Relaxed point defects in Ti5Al2C3 (R-3m)

Each is one defect in a periodic cell, named by the atoms that it adds and removes. Nearby atoms may have rearranged, and its site needn't be the most stable one. Unless it was free, the lattice is the bulk crystal's, which may come from another functional.

Co in place of one Ti atom (Al18C27CoTi44, net moment 1.3 μB), relaxed in r2SCAN:
90
Lattice="-3.0635 3.5374 16.1781 -7.6588 -4.4218 16.1781 -1.5318 -0.8844 32.3563" pbc="T T T"
Ti -3.062 -1.768 6.952
Ti -1.531 0.886 6.951
C -1.531 -0.884 8.096
Al -3.084 -1.781 11.513
Al -1.483 0.86 11.548
Ti -4.591 -2.651 13.812
Ti -3.046 0.004 13.8
C -6.125 -3.536 14.875
C -4.592 -0.881 14.875
C -1.52 -0.877 14.864
C -3.05 1.765 14.881
Ti -3.048 -1.76 16.165
C -4.592 -2.651 17.452
C -3.059 0.002 17.468
Ti -6.126 -3.537 18.54
Ti -4.593 -0.882 18.54
Ti -1.525 -0.88 18.545
Ti -3.058 1.769 18.543
Al -7.654 -4.419 20.842
Al -6.124 -1.767 20.842
Al -3.061 -1.767 20.842
Al -4.594 0.885 20.843
Ti -6.124 -3.536 23.13
Ti -7.657 -0.883 23.13
Ti -4.593 -0.883 23.132
Ti -1.529 -0.883 23.13
Ti -3.061 1.768 23.129
C -4.594 -2.653 24.276
C -7.656 -2.65 24.275
C -6.122 0 24.277
C -3.061 0.003 24.275
Ti -7.656 -4.421 25.41
Ti -6.127 -1.769 25.431
Ti -3.061 -1.767 25.421
Ti -4.593 0.888 25.431
Al -6.175 -3.565 27.728
Al -7.659 -0.857 27.691
Al -4.577 -0.891 27.704
Al -1.543 -0.891 27.704
Al -3.061 1.823 27.726
Ti -9.181 -1.778 29.977
Ti -6.128 -1.778 29.978
Ti -3.059 -1.766 29.987
Ti -4.583 0.898 29.978
Co -7.655 -4.42 30.056
C -7.656 -2.661 31.041
C -4.602 -2.657 31.06
C -6.122 0.001 31.053
C -3.06 0.013 31.06
Ti -9.174 -3.543 32.334
Ti -6.137 -3.543 32.334
Ti -7.656 -0.897 32.343
Ti -1.533 -0.885 32.35
Ti -4.588 -0.885 32.35
C -7.656 -4.42 33.632
C -9.187 -1.769 33.645
C -6.124 -1.769 33.646
C -3.061 -1.767 33.643
C -4.591 0.887 33.646
Ti -7.657 -2.657 34.724
Ti -4.596 -2.653 34.721
Ti -6.124 0.001 34.718
Ti -3.06 0.005 34.722
Al -9.183 -3.537 37.02
Al -6.126 -3.537 37.021
Al -7.656 -0.882 37.02
Al -4.595 -0.884 37.021
Ti -7.656 -2.652 39.308
Ti -6.125 0.001 39.31
C -7.659 -4.422 40.455
C -9.186 -1.768 40.453
C -6.125 -1.765 40.456
C -4.591 0.885 40.453
Ti -9.189 -3.534 41.609
Ti -6.125 -3.536 41.598
Ti -7.659 -0.884 41.61
Ti -4.591 -0.884 41.609
Al -7.635 -2.667 43.869
Al -6.124 0.019 43.882
Ti -9.194 -3.525 46.155
Ti -7.668 -0.88 46.156
C -9.196 -1.762 47.219
Ti -10.719 -2.636 48.512
Ti -7.669 -2.644 48.521
Ti -6.124 0.007 48.528
C -9.189 -3.535 49.823
C -7.657 -0.882 49.824
Ti -9.193 -1.765 50.902
Al -10.718 -2.647 53.198
Ti -10.719 -2.653 57.787

Co in place of one Al atom (Al17C27CoTi45, net moment 1.4 μB), relaxed in r2SCAN:
90
Lattice="-3.0635 3.5374 16.1781 -7.6588 -4.4218 16.1781 -1.5318 -0.8844 32.3563" pbc="T T T"
Ti -0.001 -0.001 0
Ti -3.064 -1.769 6.948
Ti -1.51 0.872 6.926
C -1.53 -0.884 8.092
Al -3.06 -1.767 11.512
Al -1.535 0.885 11.514
Ti -4.596 -2.653 13.809
Ti -3.064 0 13.81
C -6.128 -3.538 14.885
C -4.595 -0.886 14.888
C -1.533 -0.885 14.888
C -3.065 1.768 14.886
Ti -6.126 -1.772 16.182
Ti -3.064 -1.769 16.187
Ti -4.593 0.883 16.182
Ti -1.535 0.883 16.183
C -4.601 -2.656 17.484
C -3.064 0.003 17.486
Ti -6.146 -3.549 18.566
Ti -4.599 -0.885 18.556
Ti -1.53 -0.883 18.561
Ti -3.066 1.789 18.564
Co -7.695 -4.443 20.839
Al -6.155 -1.79 20.843
Al -3.061 -1.767 20.843
Al -4.58 0.947 20.844
Ti -6.147 -3.549 23.101
Ti -7.657 -0.885 23.124
Ti -4.598 -0.881 23.11
Ti -1.525 -0.88 23.105
Ti -3.063 1.793 23.104
C -7.657 -2.653 24.269
C -4.598 -2.655 24.252
C -6.125 0 24.266
C -3.062 0.005 24.251
Ti -7.658 -4.421 25.419
Ti -6.122 -1.771 25.408
Ti -3.061 -1.767 25.399
Ti -4.59 0.883 25.41
Al -6.124 -3.536 27.693
Al -7.658 -0.885 27.689
Al -4.59 -0.886 27.689
Al -1.536 -0.887 27.688
Al -3.065 1.765 27.692
Ti -7.662 -4.423 29.989
Ti -9.192 -1.769 29.987
Ti -6.128 -1.768 29.989
Ti -3.064 -1.769 29.987
Ti -4.595 0.884 29.988
C -7.66 -2.654 31.063
C -4.596 -2.654 31.063
C -6.128 0.001 31.066
C -3.065 0 31.064
Ti -6.129 -3.538 32.357
Ti -7.662 -0.882 32.36
Ti -4.596 -0.882 32.36
Ti -3.066 1.766 32.361
C -7.661 -4.423 33.654
C -9.191 -1.769 33.651
C -6.128 -1.768 33.653
C -3.065 -1.77 33.65
C -4.593 0.882 33.664
Ti -7.661 -2.653 34.723
Ti -4.598 -2.655 34.722
Ti -6.129 -0.003 34.734
Ti -3.047 -0.012 34.742
Al -9.218 -3.46 37.021
Al -6.122 -3.535 37.022
Al -7.691 -0.898 37.021
Al -4.533 -0.902 37.022
Ti -7.659 -2.651 39.302
Ti -6.125 -0.004 39.288
C -7.659 -4.422 40.442
C -9.19 -1.767 40.447
C -6.126 -1.767 40.444
C -4.59 0.883 40.429
Ti -9.193 -3.538 41.586
Ti -6.126 -3.537 41.592
Ti -7.658 -0.879 41.586
Ti -4.594 -0.879 41.588
Al -7.659 -2.652 43.867
Al -6.126 0.005 43.867
Ti -9.191 -3.539 46.165
Ti -7.658 -0.885 46.167
C -9.192 -1.77 47.241
C -9.191 -3.538 49.829
C -7.659 -0.886 49.831
Ti -9.191 -1.77 50.901
Al -10.669 -2.716 53.2
Ti -10.724 -2.654 57.764

Co in place of one C atom (Al18C26CoTi45, net moment 0.8 μB), relaxed in r2SCAN:
90
Lattice="-3.0635 3.5374 16.1781 -7.6588 -4.4218 16.1781 -1.5318 -0.8844 32.3563" pbc="T T T"
Ti -3.025 -1.746 6.968
Ti -1.531 0.842 6.968
C -1.532 -0.884 8.138
Al -3.08 -1.778 11.482
Al -1.528 0.895 11.486
Ti -4.595 -2.653 13.778
Ti -3.069 -0.013 13.76
C -3.058 1.765 14.843
C -6.126 -3.537 14.853
C -4.595 -0.887 14.852
C -1.525 -0.881 14.861
Ti -1.589 0.916 16.096
Ti -3.054 -1.763 16.151
C -4.596 -2.653 17.448
C -3.04 0.009 17.435
Ti -6.134 -3.542 18.517
Ti -4.596 -0.877 18.518
Ti -3.089 1.782 18.481
Ti -1.571 -0.907 18.595
Al -7.673 -4.43 20.801
Al -6.07 -1.8 20.804
Al -3.12 -1.801 20.803
Al -4.595 0.904 20.801
Ti -6.137 -3.543 23.077
Ti -7.666 -0.88 23.051
Ti -4.594 -0.872 23.078
Ti -1.524 -0.88 23.051
Ti -3.1 1.791 23.146
C -4.595 -2.653 24.219
C -7.656 -2.648 24.238
C -6.129 -0.004 24.238
C -3.061 -0.004 24.238
Ti -7.641 -4.411 25.409
Ti -6.128 -1.768 25.368
Ti -3.061 -1.767 25.368
Ti -4.595 0.864 25.41
Al -6.121 -3.534 27.664
Al -7.66 -0.878 27.652
Al -4.597 -0.895 27.663
Al -1.53 -0.883 27.653
Al -3.052 1.767 27.665
Ti -9.182 -1.755 29.941
Ti -6.135 -1.757 29.942
Ti -3.062 -1.768 29.946
Ti -4.61 0.886 29.938
Ti -7.658 -4.421 29.959
C -7.659 -2.66 31.041
C -4.601 -2.657 31.022
C -6.129 0.001 31.03
C -3.064 0.007 31.021
Ti -6.072 -3.505 32.276
Ti -7.659 -0.896 32.331
Ti -4.602 -0.88 32.309
Ti -3.065 1.703 32.274
C -9.187 -1.794 33.615
C -6.131 -1.794 33.614
C -3.064 -1.769 33.57
C -4.576 0.9 33.613
Ti -4.573 -2.64 34.66
Ti -6.121 -0.004 34.696
Ti -3.065 -0.029 34.66
Ti -7.66 -2.609 34.775
Co -7.66 -4.422 36.415
Al -4.579 -0.894 36.979
Al -7.657 -0.819 36.982
Al -9.528 -3.343 37.069
Al -5.791 -3.343 37.071
Ti -7.658 -2.661 39.229
Ti -6.116 -0.006 39.256
C -7.659 -4.422 40.382
C -9.185 -1.769 40.416
C -6.132 -1.768 40.416
C -4.597 0.889 40.417
Ti -9.183 -3.541 41.547
Ti -6.134 -3.541 41.545
Ti -7.659 -0.885 41.546
Ti -4.612 -0.874 41.589
Al -7.654 -2.657 43.83
Al -6.137 0.004 43.841
Ti -9.175 -3.537 46.119
Ti -7.652 -0.898 46.12
C -9.197 -1.765 47.219
Ti -9.184 -5.303 48.487
Ti -7.669 -2.647 48.509
Ti -6.127 -0.008 48.487
C -9.211 -3.521 49.793
C -7.683 -0.876 49.792
Ti -9.152 -1.792 50.953
Al -10.723 -3.043 53.247
Ti -10.721 -2.645 57.725
